Relaxed structures from a DFT study of the aqueous cleavage of the Si-Si bond of SiF2-Si on an edge of a ten-atom cage cut from silicon and capped with H, as on a (100) face (a cluster model of silicon) by OH⁻; 3 further explicit waters

They can include metastable forms and fragments. Learned potentials proposed many of the starting structures.

The reactants' complex (2 F, 21 H, 4 O and 10 Si atoms, charge -1, singlet), relaxed in B3LYP-D4 in a continuum of water:
37
pbc="F F F"
F -2.827 0.186 0.644
Si -1.603 -0.603 1.392
F -2.366 -1.303 2.65
Si -0.739 -2.275 -0.007
Si 0.748 -3.49 1.348
Si 2.407 -2.059 2.193
Si 3.56 -1.077 0.399
Si 2.076 0.182 -0.915
Si 0.425 -1.25 -1.771
Si 1.149 1.874 0.421
Si -0.025 0.923 2.219
Si 1.448 -0.372 3.516
O 0.057 2.531 -3.499
O -2.792 3.062 -0.339
O -2.425 2.192 -2.788
O -3.56 -0.118 -2.293
H -1.858 -3.129 -0.495
H -0.005 -4.127 2.462
H 1.383 -4.564 0.536
H 3.353 -2.852 3.03
H 4.64 -0.196 0.922
H 4.19 -2.142 -0.43
H 2.82 0.805 -2.047
H 1.079 -2.321 -2.572
H -0.522 -0.517 -2.647
H 0.257 2.755 -0.375
H 2.249 2.704 0.985
H -0.72 1.951 3.042
H 2.521 0.508 4.055
H 0.709 -0.969 4.661
H 0.467 3.008 -2.763
H -2.91 2.251 0.177
H -2.653 2.735 -1.291
H -2.997 2.712 -3.37
H -0.915 2.409 -3.218
H -3.498 -0.195 -1.329
H -3.123 0.775 -2.5

The products' complex (2 F, 21 H, 4 O and 10 Si atoms, charge -1, singlet), relaxed in B3LYP-D4 in a continuum of water:
37
pbc="F F F"
F -0.102 0.022 0.478
Si -1.797 -0.504 0.392
F -3.423 -1.018 0.313
Si -1.522 -0.373 -1.928
Si -0.921 1.822 -2.494
Si 1.185 2.465 -1.679
Si 2.806 0.985 -2.499
Si 2.321 -1.178 -1.742
Si 0.214 -1.819 -2.556
Si 2.549 -1.26 0.597
Si 2.49 0.815 1.698
Si 1.342 2.585 0.664
O -1.401 -1.911 1.24
O -3.658 0.139 3.654
O -2.265 0.835 1.305
O -2.92 -2.581 3.421
H -2.731 -0.736 -2.729
H -0.885 1.99 -3.977
H -1.948 2.777 -1.984
H 1.477 3.828 -2.218
H 2.819 1.014 -3.989
H 4.16 1.399 -2.03
H 3.329 -2.117 -2.322
H 0.326 -1.891 -4.043
H -0.085 -3.204 -2.087
H 1.554 -2.191 1.197
H 3.884 -1.871 0.875
H 1.91 0.61 3.056
H -0.004 2.755 1.277
H 2.087 3.842 0.979
H -1.528 1.422 1.533
H -3.206 0.453 2.841
H -3.648 -3.146 3.123
H -0.459 -1.981 1.459
H -2.384 -2.406 2.609
H 3.902 1.254 1.909
H -3.47 -0.825 3.656

An intermediate (2 F, 21 H, 4 O and 10 Si atoms, charge -1, singlet), relaxed in B3LYP-D4 in a continuum of water:
37
pbc="F F F"
F 1.038 -1.762 -1.772
Si -0.421 -0.999 -1.21
F -1.997 -0.209 -0.738
Si -0.642 -2.485 0.611
Si 1.503 -3.074 1.356
Si 2.707 -1.133 1.912
Si 1.575 -0.046 3.658
Si -0.576 0.569 2.944
Si -1.734 -1.395 2.379
Si -0.343 2.053 1.137
Si 0.744 0.978 -0.642
Si 2.881 0.371 0.115
O -1.088 2.734 -3.865
O -0.05 0.29 -4.797
O -1.107 -1.305 -2.733
O -2.938 1.983 -1.976
H -1.398 -3.727 0.258
H 2.241 -3.846 0.317
H 1.442 -3.935 2.574
H 4.074 -1.511 2.382
H 2.337 1.164 4.082
H 1.48 -0.947 4.843
H -1.279 1.257 4.069
H -1.777 -2.256 3.598
H -3.146 -1.073 2.029
H -1.679 2.573 0.733
H 0.446 3.224 1.621
H 0.896 1.938 -1.777
H 3.687 -0.24 -0.979
H 3.643 1.56 0.601
H -1.742 2.477 -3.168
H -2.998 2.667 -1.291
H -0.375 -0.332 -4.112
H -0.35 3.125 -3.372
H -0.401 1.16 -4.503
H -2.615 1.184 -1.499
H -2.036 -1.036 -2.785

An intermediate (2 F, 21 H, 4 O and 10 Si atoms, charge -1, singlet), relaxed in B3LYP-D4 in a continuum of water:
37
pbc="F F F"
F 1.564 2.439 0.212
Si 1.578 1.462 1.506
F 2.841 2.088 2.321
Si 2.143 -0.739 0.987
Si 0.424 -2.316 1.284
Si -0.769 -2.958 -0.636
Si 0.701 -3.174 -2.448
Si 1.675 -1.087 -2.892
Si 3.174 -0.734 -1.126
Si 0.057 0.616 -2.957
Si -1.315 0.887 -1.056
Si -2.307 -1.256 -1.117
O -3.113 2.719 1.138
O -2.042 0.732 2.702
O 0.315 1.81 2.457
O -1.008 4.283 2.12
H 3.207 -1.05 1.992
H -0.514 -1.795 2.319
H 1.089 -3.513 1.879
H -1.365 -4.298 -0.329
H 1.759 -4.191 -2.177
H -0.062 -3.655 -3.637
H 2.5 -1.188 -4.138
H 3.917 0.55 -1.275
H 4.192 -1.825 -1.114
H 0.828 1.861 -3.28
H -0.765 0.364 -4.184
H -0.265 0.471 -0.033
H -2.962 -1.581 -2.424
H -3.405 -1.398 -0.105
H -2.173 -0.129 2.275
H -2.558 1.38 2.157
H -0.553 1.294 2.499
H -2.447 3.369 1.465
H -2.705 2.361 0.311
H -0.462 3.495 2.328
H -1.174 4.706 2.977
